Relaxed crystal structures

SrB2S4 (I422), relaxed in r2SCAN:
{"group": "I422", "cell": {"a": 7.263, "c": 5.198}, "sites": [["Sr", "2a", 0, 0, 0], ["B", "4c", 0, 0.5, 0], ["S", "8j", 0.1396, 0.6396, 0.25]]}

PtB2S4 (I4/m), relaxed in r2SCAN:
{"group": "I4/m", "cell": {"a": 6.668, "c": 5.23}, "sites": [["Pt", "2a", 0, 0, 0], ["B", "4d", 0, 0.5, 0.25], ["S", "8h", 0.1237, 0.3269, 0]]}

RaB2S4 (I422), relaxed in r2SCAN:
{"group": "I422", "cell": {"a": 7.802, "c": 5.229}, "sites": [["Ra", "2a", 0, 0, 0], ["B", "4c", 0, 0.5, 0], ["S", "8j", 0.1297, 0.6297, 0.25]]}
